Relaxed structures from a DFT study of the reaction Hf(NEtMe)4 → Hf(NEtMe)3* + NEtMe* (dissociative adsorption) on bare monoclinic HfO2(-111)

They can include metastable forms and reference structures, such as a clean host or a free molecule. Learned potentials proposed many of the starting structures, and made any amorphous part.

A slab (36 Hf and 72 O atoms), relaxed in r2SCAN+rVV10 with the first 36 atoms held:
108
Lattice="11.8704 0 0 -4.9449 11.0328 0 0 0 27.5" pbc="T T F"
O 7.925 3.174 6
O 2.319 6.852 6
O -3.286 10.529 6
O 10.59 0.415 6.448
O 4.985 4.093 6.448
O -0.62 7.771 6.448
O 4.385 0.5 6.553
O -1.22 4.177 6.553
O 5.045 7.855 6.553
O 8.164 0.628 6.949
Hf 9.442 2.306 6.904
O 2.559 4.306 6.949
Hf 3.837 5.984 6.904
O -3.046 7.983 6.949
Hf -1.768 9.662 6.904
O 1.771 1.988 7.136
O 8.036 5.665 7.136
O 2.431 9.343 7.136
Hf 3.791 2.556 7.16
Hf -1.815 6.234 7.16
Hf 4.451 9.911 7.16
Hf 6.25 0.095 7.445
Hf 0.579 0.316 7.425
Hf 0.645 3.773 7.445
Hf 6.844 3.994 7.425
Hf 6.91 7.45 7.445
Hf 1.239 7.671 7.425
O 5.826 2.099 7.943
O 0.221 5.776 7.943
O 6.486 9.454 7.943
O -0.571 2.208 8.154
O 5.695 5.886 8.154
O 0.089 9.564 8.154
O 8.513 3.061 8.492
O 2.908 6.738 8.492
O -2.697 10.416 8.492
O 3.736 2.892 9.131
O -1.869 6.569 9.131
O 4.397 10.247 9.131
O 6.636 0.182 9.497
O 1.031 3.859 9.497
O 7.296 7.537 9.497
O 0.225 0.262 9.733
O 6.49 3.94 9.733
O 0.885 7.617 9.733
Hf 5.486 2.023 10.032
Hf -0.119 5.701 10.033
Hf 6.146 9.378 10.032
O 4.215 0.43 10.199
O -1.39 4.107 10.2
O 4.875 7.785 10.199
Hf -0.287 2.239 10.274
Hf 5.978 5.916 10.274
Hf 0.373 9.594 10.274
Hf 8.539 3.538 10.5
Hf 2.934 7.216 10.5
Hf -2.671 10.893 10.5
O 9.642 1.67 10.576
O 4.037 5.347 10.576
O -1.568 9.025 10.576
Hf 8.371 0.076 10.742
Hf 2.766 3.754 10.742
Hf -2.839 7.431 10.742
O 1.762 1.838 11.041
O 8.027 5.515 11.041
O 2.422 9.193 11.041
O 7.221 1.918 11.278
O 1.616 5.596 11.278
O -3.99 9.273 11.278
O 4.516 2.885 11.644
O -1.089 6.563 11.644
O 5.176 10.24 11.644
O -0.263 2.714 12.284
O 6.002 6.391 12.284
O 0.397 10.069 12.283
O 8.822 3.569 12.621
O 3.216 7.246 12.62
O -2.388 10.924 12.621
O 8.031 0.001 12.831
O 2.426 3.679 12.831
O -3.179 7.356 12.832
Hf 7.608 2.005 13.33
Hf 2.003 5.682 13.33
Hf -3.602 9.359 13.33
Hf 1.408 1.783 13.35
Hf 7.673 5.461 13.35
Hf 2.068 9.139 13.35
O 0.217 0.111 13.641
Hf 4.462 3.22 13.615
O 6.482 3.789 13.641
Hf -1.143 6.898 13.615
O 0.877 7.466 13.642
Hf 5.122 10.575 13.615
O 5.693 1.472 13.827
O 0.088 5.149 13.827
O 6.353 8.827 13.828
Hf -1.19 3.471 13.871
Hf 5.075 7.149 13.872
Hf -0.53 10.826 13.871
O 9.472 1.6 14.224
O 3.867 5.278 14.224
O -1.739 8.955 14.224
O 3.268 1.683 14.327
O -2.338 5.361 14.327
O 3.928 9.038 14.326
O 0.328 2.603 14.775
O 6.593 6.281 14.775
O 0.987 9.958 14.775

A slab (12 C, 32 H, 37 Hf, 4 N and 72 O atoms), relaxed in r2SCAN+rVV10 with the first 36 atoms held:
157
Lattice="11.8704 0 0 -4.9449 11.0328 0 0 0 27.5" pbc="T T F"
O 7.925 3.174 6
O 2.319 6.852 6
O -3.286 10.529 6
O 10.59 0.415 6.448
O 4.985 4.093 6.448
O -0.62 7.771 6.448
O 4.385 0.5 6.553
O -1.22 4.177 6.553
O 5.045 7.855 6.553
O 8.164 0.628 6.949
Hf 9.442 2.306 6.904
O 2.559 4.306 6.949
Hf 3.837 5.984 6.904
O -3.046 7.983 6.949
Hf -1.768 9.662 6.904
O 1.771 1.988 7.136
O 8.036 5.665 7.136
O 2.431 9.343 7.136
Hf 3.791 2.556 7.16
Hf -1.815 6.234 7.16
Hf 4.451 9.911 7.16
Hf 6.25 0.095 7.445
Hf 0.579 0.316 7.425
Hf 0.645 3.773 7.445
Hf 6.844 3.994 7.425
Hf 6.91 7.45 7.445
Hf 1.239 7.671 7.425
O 5.826 2.099 7.943
O 0.221 5.776 7.943
O 6.486 9.454 7.943
O -0.571 2.208 8.154
O 5.695 5.886 8.154
O 0.089 9.564 8.154
O 8.513 3.061 8.492
O 2.908 6.738 8.492
O -2.697 10.416 8.492
O 3.736 2.887 9.126
O -1.879 6.572 9.133
O 4.4 10.236 9.132
O 6.635 0.176 9.5
O 1.027 3.851 9.498
O 7.304 7.536 9.502
O 0.228 0.252 9.736
O 6.496 3.944 9.731
O 0.889 7.631 9.733
Hf 5.488 2.023 10.026
Hf 6.156 9.368 10.033
Hf -0.136 5.72 10.056
O 4.216 0.433 10.219
O -1.39 4.103 10.207
O 4.877 7.785 10.197
Hf -0.286 2.233 10.258
Hf 5.987 5.924 10.271
Hf 0.367 9.604 10.313
O 9.634 1.663 10.543
Hf 8.54 3.535 10.493
Hf 2.933 7.206 10.482
Hf -2.67 10.882 10.5
O 4.045 5.35 10.566
O -1.576 9.039 10.572
Hf 8.377 0.078 10.731
Hf 2.761 3.766 10.725
Hf -2.808 7.421 10.779
O 1.767 1.831 11.041
O 2.435 9.186 11.046
O 8.025 5.513 11.065
O 7.213 1.908 11.273
O 1.627 5.61 11.255
O -3.986 9.265 11.31
O 4.523 2.901 11.627
O -1.093 6.586 11.643
O 5.185 10.242 11.646
O -0.296 2.637 12.267
O 6.009 6.419 12.283
O 0.401 10.038 12.332
O 8.818 3.529 12.596
O 3.206 7.243 12.616
O -2.38 10.924 12.652
O 2.406 3.701 12.798
O 3.079 11.024 12.825
O -3.154 7.351 12.896
Hf 1.386 1.787 13.306
Hf 7.6 1.983 13.32
Hf 7.676 5.445 13.332
Hf 1.983 5.679 13.325
Hf 2.087 9.088 13.26
Hf -3.597 9.354 13.357
Hf 4.468 3.262 13.579
O 6.487 3.783 13.61
O 0.033 5.106 13.636
O 0.882 7.45 13.626
Hf 5.126 10.574 13.61
O 0.221 0.11 13.657
Hf -1.218 3.455 13.832
Hf -1.147 6.869 13.752
O 5.702 1.465 13.892
Hf 5.086 7.143 13.877
O 6.369 8.831 13.887
Hf -0.614 10.915 13.957
O 9.451 1.579 14.239
O 3.245 1.757 14.232
O 3.902 5.267 14.18
O 9.501 5.262 14.319
O -1.729 8.981 14.296
O 3.932 9.027 14.27
O 0.334 2.638 14.759
O 6.604 6.263 14.779
O 1.002 9.855 14.812
H 1.371 4.635 15.503
H 1.858 6.376 15.808
N -0.696 6.961 16.066
H 4.192 2.733 16.186
C 1.381 5.473 16.209
H 2.697 10.683 16.209
N -0.884 10.909 16.225
H 2.208 0.929 16.29
H -2.664 6.17 16.334
H -2.865 10.198 16.328
H 5.901 0.847 16.431
H -2.569 7.924 16.414
H -0.672 4.9 16.515
H 3.843 6.646 16.466
Hf 0.183 8.951 16.536
C 2.675 0.016 16.676
C -0.037 5.784 16.682
C -2.047 7.002 16.685
H 4.078 9.739 16.739
C 4.943 0.824 16.955
H 2.018 5.149 17.032
C 3.044 10.003 16.986
C 4.449 2.257 17.133
N 2.183 8.834 17.065
H 4.842 7.886 17.248
C 4.035 7.169 17.408
H 5.231 2.845 17.615
H 2.602 0.038 17.767
H 3.555 2.308 17.757
H -0.027 5.936 17.772
H -1.974 6.941 17.772
H 3.068 10.551 17.943
H 5.133 0.426 17.964
C 2.77 7.839 17.952
H 4.405 6.422 18.115
H 2.021 7.075 18.179
H -2.474 8.936 18.367
N -0.359 9.029 18.574
H 3.031 8.294 18.922
C -1.705 9.001 19.133
H 1.528 9.658 19.214
C 0.554 9.431 19.642
H -1.908 9.913 19.717
H -1.859 8.152 19.813
H 0.192 10.369 20.099
H 1.029 7.435 20.345
C 0.724 8.399 20.757
H -0.198 8.25 21.32
H 1.491 8.728 21.462

A slab (12 C, 32 H, 37 Hf, 4 N and 72 O atoms), relaxed in r2SCAN+rVV10 with the first 36 atoms held:
157
Lattice="11.8704 0 0 -4.9449 11.0328 0 0 0 27.5" pbc="T T F"
O 7.925 3.174 6
O 2.319 6.852 6
O -3.286 10.529 6
O 10.59 0.415 6.448
O 4.985 4.093 6.448
O -0.62 7.771 6.448
O 4.385 0.5 6.553
O -1.22 4.177 6.553
O 5.045 7.855 6.553
O 8.164 0.628 6.949
Hf 9.442 2.306 6.904
O 2.559 4.306 6.949
Hf 3.837 5.984 6.904
O -3.046 7.983 6.949
Hf -1.768 9.662 6.904
O 1.771 1.988 7.136
O 8.036 5.665 7.136
O 2.431 9.343 7.136
Hf 3.791 2.556 7.16
Hf -1.815 6.234 7.16
Hf 4.451 9.911 7.16
Hf 6.25 0.095 7.445
Hf 0.579 0.316 7.425
Hf 0.645 3.773 7.445
Hf 6.844 3.994 7.425
Hf 6.91 7.45 7.445
Hf 1.239 7.671 7.425
O 5.826 2.099 7.943
O 0.221 5.776 7.943
O 6.486 9.454 7.943
O -0.571 2.208 8.154
O 5.695 5.886 8.154
O 0.089 9.564 8.154
O 8.513 3.061 8.492
O 2.908 6.738 8.492
O -2.697 10.416 8.492
O 3.736 2.886 9.126
O -1.88 6.571 9.133
O 4.399 10.235 9.132
O 6.634 0.175 9.5
O 1.027 3.851 9.498
O 7.304 7.537 9.503
O 0.228 0.252 9.736
O 6.495 3.945 9.73
O 0.888 7.63 9.734
Hf 5.488 2.023 10.025
Hf 6.156 9.368 10.033
Hf -0.136 5.72 10.056
O 4.216 0.432 10.223
O -1.39 4.103 10.21
O 4.877 7.785 10.2
Hf -0.286 2.233 10.259
Hf 5.986 5.924 10.273
Hf 0.367 9.602 10.312
O 9.636 1.663 10.547
Hf 8.54 3.536 10.492
Hf 2.933 7.206 10.483
Hf -2.67 10.883 10.499
O 4.045 5.35 10.567
O -1.578 9.039 10.573
Hf 8.377 0.078 10.729
Hf 2.761 3.765 10.724
Hf -2.808 7.42 10.78
O 1.767 1.832 11.039
O 2.433 9.186 11.047
O 8.023 5.513 11.065
O 7.215 1.91 11.268
O 1.628 5.609 11.256
O -3.987 9.266 11.309
O 4.522 2.903 11.624
O -1.093 6.585 11.644
O 5.185 10.24 11.645
O -0.293 2.638 12.269
O 6.004 6.411 12.288
O 0.393 10.025 12.333
O 8.816 3.531 12.595
O 3.208 7.244 12.619
O -2.382 10.931 12.653
O 2.406 3.695 12.798
O 3.078 11.023 12.821
O -3.159 7.349 12.895
Hf 1.389 1.788 13.31
Hf 7.599 1.983 13.316
Hf 7.675 5.443 13.335
Hf 1.984 5.677 13.322
Hf 2.085 9.089 13.262
Hf -3.602 9.355 13.353
Hf 4.468 3.254 13.577
O 6.489 3.776 13.632
O 0.035 5.106 13.642
O 0.885 7.448 13.624
Hf 5.122 10.577 13.609
O 0.219 0.111 13.655
O 5.696 1.45 13.848
Hf -1.217 3.455 13.832
Hf -1.146 6.872 13.754
Hf 5.086 7.143 13.887
O 6.366 8.831 13.893
Hf -0.619 10.898 13.954
O 9.451 1.579 14.237
O 3.9 5.259 14.179
O 3.251 1.757 14.255
O 9.503 5.264 14.32
O -1.736 8.981 14.282
O 3.928 9.034 14.276
O 0.333 2.636 14.761
O 6.607 6.265 14.782
O 0.994 9.852 14.815
H 1.367 4.654 15.514
H 1.857 6.392 15.803
N -0.695 6.984 16.067
H 2.188 0.895 16.211
C 1.381 5.494 16.216
H 5.758 1.079 16.31
H -2.661 6.188 16.324
H 3.857 6.694 16.297
H -2.879 10.157 16.287
N -0.898 10.902 16.259
H -2.571 7.941 16.406
H 2.502 10.832 16.381
H 4.241 1.945 16.484
H -0.671 4.928 16.535
Hf 0.203 8.965 16.575
H 3.985 9.937 16.649
C -2.311 11.023 16.643
C -0.035 5.812 16.693
C -2.049 7.021 16.679
C 4.782 1.041 16.798
H 4.845 8.058 16.883
H 2.022 5.174 17.038
C 2.975 10.105 17.041
N 2.197 8.877 17.098
C 4.138 7.28 17.178
H 2.494 0.042 17.724
H -0.021 5.977 17.78
H 4.67 6.599 17.846
H -1.98 6.961 17.767
C 2.905 7.869 17.87
H 3.082 10.558 18.04
H 2.214 7.062 18.128
C 4.985 1.096 18.308
H -2.446 9.008 18.337
H 5.427 2.061 18.569
N -0.341 8.91 18.611
H 5.655 0.311 18.656
H 3.239 8.291 18.833
H 4.048 1.004 18.858
C -1.7 9.013 19.127
H 1.564 9.28 19.391
C 0.568 9.024 19.749
H -1.834 9.944 19.702
H -1.953 8.187 19.805
H 0.997 6.914 20.028
H 0.247 9.862 20.389
C 0.657 7.769 20.616
H -0.305 7.51 21.06
H 1.365 7.922 21.434

A slab (12 C, 32 H, 37 Hf, 4 N and 72 O atoms), relaxed in r2SCAN+rVV10 with the first 36 atoms held:
157
Lattice="11.8704 0 0 -4.9449 11.0328 0 0 0 27.5" pbc="T T F"
O 7.925 3.174 6
O 2.319 6.852 6
O -3.286 10.529 6
O 10.59 0.415 6.448
O 4.985 4.093 6.448
O -0.62 7.771 6.448
O 4.385 0.5 6.553
O -1.22 4.177 6.553
O 5.045 7.855 6.553
O 8.164 0.628 6.949
Hf 9.442 2.306 6.904
O 2.559 4.306 6.949
Hf 3.837 5.984 6.904
O -3.046 7.983 6.949
Hf -1.768 9.662 6.904
O 1.771 1.988 7.136
O 8.036 5.665 7.136
O 2.431 9.343 7.136
Hf 3.791 2.556 7.16
Hf -1.815 6.234 7.16
Hf 4.451 9.911 7.16
Hf 6.25 0.095 7.445
Hf 0.579 0.316 7.425
Hf 0.645 3.773 7.445
Hf 6.844 3.994 7.425
Hf 6.91 7.45 7.445
Hf 1.239 7.671 7.425
O 5.826 2.099 7.943
O 0.221 5.776 7.943
O 6.486 9.454 7.943
O -0.571 2.208 8.154
O 5.695 5.886 8.154
O 0.089 9.564 8.154
O 8.513 3.061 8.492
O 2.908 6.738 8.492
O -2.697 10.416 8.492
O 3.737 2.888 9.123
O -1.882 6.58 9.133
O 4.401 10.236 9.133
O 6.633 0.173 9.497
O 1.028 3.848 9.497
O 7.307 7.539 9.506
O 0.231 0.247 9.741
O 6.5 3.95 9.729
O 0.885 7.635 9.73
Hf 5.487 2.025 10.024
Hf 6.162 9.366 10.04
Hf -0.141 5.719 10.054
O 4.215 0.434 10.234
O -1.391 4.098 10.188
O 4.873 7.79 10.188
Hf -0.286 2.228 10.252
Hf 5.984 5.93 10.266
Hf 0.372 9.606 10.314
O 9.64 1.655 10.545
Hf 8.544 3.534 10.488
Hf 2.926 7.221 10.483
Hf -2.67 10.871 10.507
O 4.043 5.364 10.574
O -1.57 9.034 10.582
Hf 8.375 0.069 10.73
Hf 2.763 3.777 10.716
Hf -2.803 7.422 10.792
O 1.777 1.823 11.043
O 8.022 5.518 11.08
O 2.42 9.194 11.051
O 1.624 5.624 11.246
O 7.217 1.9 11.26
O -3.987 9.262 11.332
O 4.533 2.927 11.611
O -1.109 6.548 11.644
O 5.174 10.226 11.652
O -0.282 2.66 12.255
O 6.013 6.449 12.272
O 0.398 10.046 12.344
O 8.833 3.502 12.567
O 3.196 7.274 12.626
O -2.366 10.895 12.676
O 2.407 3.729 12.778
O 3.075 11.019 12.835
O -3.116 7.382 12.93
Hf 1.387 1.796 13.29
Hf 7.62 1.985 13.301
Hf 7.667 5.451 13.318
Hf 1.984 5.693 13.312
Hf 2.036 9.103 13.304
Hf -3.601 9.364 13.406
O 0.213 0.118 13.632
Hf 4.478 3.303 13.56
O 6.509 3.786 13.602
O 0.842 7.448 13.571
Hf 5.113 10.572 13.615
O 0.055 5.095 13.687
O 5.72 1.464 13.829
Hf -1.212 3.434 13.83
Hf -1.147 6.818 13.778
Hf 5.078 7.159 13.865
O 6.358 8.845 13.899
Hf -0.601 10.989 13.946
O 9.466 1.576 14.235
O 3.262 1.811 14.155
O 3.919 5.29 14.155
O 9.491 5.213 14.252
O 3.905 9.038 14.322
O -1.787 9.023 14.517
O 0.346 2.622 14.75
O 6.598 6.276 14.764
O 0.89 9.771 14.875
H 1.797 5.017 15.563
H 5.471 2.813 15.846
H 1.857 6.833 15.769
N -0.811 6.8 16.038
H -2.999 11.014 16.081
N 4.047 0.188 16.164
C 1.582 5.873 16.217
H -2.943 6.989 16.197
H 2.477 1.634 16.292
H 2.616 9.828 16.371
H -0.253 4.816 16.453
H -2.324 5.388 16.529
Hf -0.433 9.026 16.457
C 2.705 0.604 16.567
H 6.042 0.598 16.655
C 0.123 5.832 16.652
C -2.113 6.453 16.659
C 5.015 2.485 16.786
H -3.51 8.911 16.775
C 5.048 0.959 16.93
H 4.009 2.895 16.871
H 2.261 5.731 17.059
H 3.324 8.528 17.337
C 2.588 9.351 17.346
H 2.566 0.49 17.646
H 5.62 2.939 17.574
N 1.252 8.861 17.635
H 0.072 5.951 17.741
H -2.1 6.686 17.726
C -3.254 9.001 17.835
H 4.915 0.732 18
N -1.816 9.109 18.032
H 2.932 10.076 18.095
H -3.777 9.89 18.216
H 8.176 8.127 18.333
H 1.858 7.15 18.701
C 1.26 8.064 18.859
H 0.239 7.732 19.064
C -1.544 9.622 19.367
H -0.483 9.854 19.442
H -2.078 10.578 19.521
H 2.903 8.887 20.034
C 1.822 8.762 20.098
H 1.38 9.75 20.242
H -1.465 7.704 20.39
H -3.021 8.522 20.535
C -1.942 8.68 20.503
H 1.611 8.162 20.986
H -1.641 9.098 21.466

A slab (12 C, 32 H, 37 Hf, 4 N and 72 O atoms), relaxed in r2SCAN+rVV10 with the first 36 atoms held:
157
Lattice="11.8704 0 0 -4.9449 11.0328 0 0 0 27.5" pbc="T T F"
O 7.924 3.174 6
O 2.319 6.852 6
O -3.286 10.529 6
O 10.59 0.416 6.448
O 4.985 4.093 6.448
O -0.62 7.771 6.448
O 4.385 0.5 6.553
O -1.22 4.177 6.553
O 5.045 7.855 6.553
O 8.164 0.628 6.949
Hf 9.442 2.306 6.904
O 2.559 4.306 6.949
Hf 3.837 5.984 6.904
O -3.046 7.983 6.949
Hf -1.768 9.662 6.904
O 1.771 1.988 7.136
O 8.036 5.665 7.136
O 2.431 9.343 7.136
Hf 3.79 2.556 7.16
Hf -1.815 6.234 7.16
Hf 4.451 9.911 7.16
Hf 6.25 0.095 7.445
Hf 0.579 0.316 7.425
Hf 0.645 3.773 7.445
Hf 6.844 3.994 7.425
Hf 6.91 7.45 7.445
Hf 1.239 7.671 7.425
O 5.826 2.098 7.943
O 0.221 5.776 7.943
O 6.486 9.454 7.943
O -0.571 2.208 8.154
O 5.695 5.886 8.154
O 0.09 9.564 8.154
O 8.513 3.06 8.492
O 2.908 6.738 8.492
O -2.697 10.416 8.492
O 3.741 2.887 9.122
O -1.882 6.581 9.129
O 4.4 10.238 9.134
O 6.634 0.178 9.499
O 1.027 3.84 9.496
O 7.306 7.543 9.504
O 0.232 0.248 9.739
O 6.5 3.947 9.729
O 0.884 7.638 9.729
Hf 5.491 2.023 10.025
Hf -0.137 5.718 10.048
Hf 6.158 9.37 10.041
O 4.211 0.434 10.22
O -1.388 4.099 10.198
O 4.879 7.787 10.189
Hf -0.285 2.228 10.257
Hf 5.987 5.926 10.27
Hf 0.37 9.609 10.315
O 9.635 1.661 10.545
Hf 8.543 3.537 10.492
Hf 2.931 7.219 10.479
Hf -2.67 10.873 10.507
O 4.052 5.355 10.573
O -1.57 9.038 10.593
Hf 8.375 0.078 10.731
Hf 2.767 3.771 10.71
Hf -2.816 7.426 10.78
O 1.779 1.82 11.049
O 2.423 9.192 11.047
O 8.023 5.518 11.071
O 1.64 5.618 11.215
O 7.218 1.911 11.273
O -3.989 9.27 11.335
O 4.536 2.913 11.617
O -1.125 6.554 11.626
O 5.171 10.23 11.65
O -0.296 2.626 12.262
O 6.015 6.431 12.281
O 0.419 10.105 12.334
O 8.829 3.533 12.592
O 3.233 7.263 12.615
O -2.364 10.894 12.694
O 2.412 3.725 12.77
O 3.077 11.025 12.832
O -3.139 7.371 12.906
Hf 1.384 1.795 13.299
Hf 7.613 1.991 13.319
Hf 7.68 5.458 13.337
Hf 1.99 5.69 13.284
Hf 2.056 9.106 13.27
O 0.845 7.461 13.382
Hf -3.599 9.347 13.405
O 0.211 0.112 13.625
Hf 4.479 3.303 13.562
O 6.503 3.791 13.61
O 0.043 5.077 13.557
Hf 5.114 10.576 13.614
Hf -1.115 6.83 13.713
Hf -1.214 3.456 13.828
O 5.724 1.467 13.896
Hf 5.078 7.156 13.868
O 6.355 8.838 13.885
Hf -0.604 10.973 13.949
O 9.46 1.579 14.235
O 3.272 1.813 14.179
O 3.895 5.284 14.186
O 9.504 5.272 14.314
O 3.901 9.041 14.32
O -1.717 8.938 14.425
O 0.339 2.638 14.746
O 6.592 6.27 14.775
O 0.899 9.718 14.857
H 1.315 5.33 15.39
H 1.92 0.296 15.589
H 1.868 7.054 15.58
N -0.186 6.72 15.911
C 1.213 6.271 15.989
H -3.195 7.568 16.09
N 3.943 0.073 16.185
H 2.559 2.598 16.442
Hf -0.387 8.949 16.404
C 2.53 0.408 16.501
H 5.916 0.69 16.537
H -0.742 4.755 16.506
H 4.756 2.016 16.565
H -2.039 5.947 16.587
H 2.424 10.207 16.602
C 4.907 0.963 16.842
C -0.979 5.803 16.753
H 7.817 8.905 16.84
H 3.569 8.051 16.937
C 2.241 1.782 17.09
C -3.357 8.065 17.052
H 1.162 1.879 17.213
H 2.842 5.653 17.226
H -2.818 10.695 17.181
C 1.776 5.857 17.346
H 6.931 6.665 17.439
H 4.54 9.391 17.547
N -2.091 8.581 17.553
C 2.412 9.76 17.598
H 1.306 4.946 17.712
C 3.617 8.826 17.705
H -0.777 5.944 17.819
N 1.112 9.121 17.802
H 4.861 0.898 17.936
C 7.783 7.089 17.972
H 2.712 1.898 18.068
H 1.657 6.649 18.08
H 8.44 6.272 18.279
H 2.531 10.58 18.327
H 3.694 8.34 18.678
H 7.418 7.583 18.874
C -2.263 9.198 18.86
H -3.201 9.773 18.92
H -1.449 9.895 19.075
C 0.939 8.737 19.195
H 0.039 8.135 19.326
H 1.78 8.141 19.569
H -2.292 8.465 19.677
H 0.858 9.618 19.851

A slab (12 C, 32 H, 37 Hf, 4 N and 72 O atoms), relaxed in r2SCAN+rVV10 with the first 36 atoms held:
157
Lattice="11.8704 0 0 -4.9449 11.0328 0 0 0 27.5" pbc="T T F"
O 7.925 3.174 6
O 2.319 6.852 6
O -3.286 10.529 6
O 10.59 0.415 6.448
O 4.985 4.093 6.448
O -0.62 7.771 6.448
O 4.385 0.5 6.553
O -1.22 4.177 6.553
O 5.045 7.855 6.553
O 8.164 0.628 6.949
Hf 9.442 2.306 6.904
O 2.559 4.306 6.949
Hf 3.837 5.984 6.904
O -3.046 7.983 6.949
Hf -1.768 9.662 6.904
O 1.771 1.988 7.136
O 8.036 5.665 7.136
O 2.431 9.343 7.136
Hf 3.791 2.556 7.16
Hf -1.815 6.234 7.16
Hf 4.451 9.911 7.16
Hf 6.25 0.095 7.445
Hf 0.579 0.316 7.425
Hf 0.645 3.773 7.445
Hf 6.844 3.994 7.425
Hf 6.91 7.45 7.445
Hf 1.239 7.671 7.425
O 5.826 2.099 7.943
O 0.221 5.776 7.943
O 6.486 9.454 7.943
O -0.571 2.208 8.154
O 5.695 5.886 8.154
O 0.089 9.564 8.154
O 8.513 3.061 8.492
O 2.908 6.738 8.492
O -2.697 10.416 8.492
O 3.735 2.873 9.132
O -1.879 6.573 9.133
O 4.391 10.24 9.134
O 6.636 0.17 9.506
O 1.03 3.847 9.498
O 7.301 7.534 9.512
O 0.238 0.256 9.737
O 6.494 3.937 9.738
O 0.894 7.634 9.731
Hf 5.501 2.012 10.029
Hf -0.134 5.713 10.05
Hf 6.12 9.39 10.081
O -1.391 4.112 10.209
O 4.867 7.77 10.205
O 4.219 0.433 10.252
Hf -0.285 2.227 10.256
Hf 5.985 5.925 10.259
Hf 0.377 9.61 10.302
O 9.64 1.678 10.539
Hf 8.538 3.53 10.484
Hf 2.927 7.194 10.469
O -1.576 9.038 10.55
Hf -2.67 10.873 10.492
O 4.03 5.346 10.553
Hf 2.762 3.763 10.728
Hf 8.444 0.056 10.794
Hf -2.811 7.426 10.767
O 1.775 1.825 11.062
O 8.021 5.521 11.06
O 2.437 9.187 11.058
O 7.22 1.885 11.288
O 1.604 5.604 11.27
O -3.974 9.267 11.321
O 4.525 2.907 11.637
O -1.074 6.605 11.642
O 5.169 10.221 11.661
O -0.3 2.641 12.258
O 5.968 6.361 12.278
O 0.387 9.978 12.342
O 8.785 3.538 12.567
O 3.108 7.227 12.6
O -2.343 10.898 12.665
O 2.413 3.723 12.809
O -3.158 7.34 12.903
O 3.086 11.012 12.922
Hf 2.15 9.091 13.22
Hf 1.37 1.785 13.297
Hf 7.603 1.991 13.324
Hf 7.638 5.425 13.31
Hf -3.619 9.348 13.349
Hf 1.965 5.683 13.353
O 0.253 0.103 13.627
Hf 4.445 3.286 13.586
O 0.024 5.116 13.609
O 6.472 3.773 13.654
Hf -1.207 6.771 13.733
O 5.676 1.478 13.846
Hf -1.248 3.43 13.817
O 6.389 8.788 13.839
Hf 5.082 7.132 13.875
Hf -0.606 10.995 13.88
O 0.898 7.494 14.031
Hf 5.138 10.575 13.975
O 3.235 1.771 14.24
O 3.861 5.289 14.217
O 9.442 1.695 14.255
O 9.459 5.212 14.292
O -1.612 8.901 14.314
O 3.907 8.898 14.282
O 0.341 2.667 14.737
O 6.593 6.257 14.774
O 1.132 9.965 14.794
H 1.304 4.796 15.588
Hf 0.006 8.769 15.876
H -3.005 10.035 16.019
N 5.392 10.53 16.031
H 4.975 2.518 16.145
N -0.961 6.799 16.055
H -2.896 7.699 16.116
H 11.118 1.439 16.164
N -1.003 10.724 16.153
H 2.078 0.737 16.314
H 1.732 6.347 16.431
H 4.916 8.509 16.406
H -0.88 4.735 16.491
C 1.158 5.419 16.477
H 8.995 6 16.535
C -2.416 10.797 16.539
C -2.312 6.933 16.632
C -0.325 5.659 16.735
H 5.8 0.381 16.835
C 10.752 0.652 16.821
H 6.587 8.942 16.803
C 5.546 9.314 16.798
H 2.67 9.742 16.918
C 4.486 2.062 17.01
H 3.426 2.315 16.986
C 4.745 0.556 17.054
H 8.797 1.524 17.078
H 1.579 4.826 17.292
H 11.609 0.374 17.457
H -2.544 10.608 17.614
C 9.634 1.201 17.703
H -2.28 7.195 17.7
N 0.979 8.721 17.666
H -0.464 5.793 17.817
H 5.252 9.454 17.847
H 4.929 2.523 17.896
C 2.274 9.354 17.86
H 4.576 0.21 18.084
H 9.98 2.058 18.29
H 3.016 8.651 18.255
H 9.262 0.447 18.401
H 2.203 10.193 18.57
H -0.636 7.938 18.723
C 0.366 8.331 18.926
H 1.371 6.417 19.13
H 0.223 9.227 19.556
C 1.147 7.297 19.735
H 2.089 7.704 20.102
H 0.564 6.98 20.602
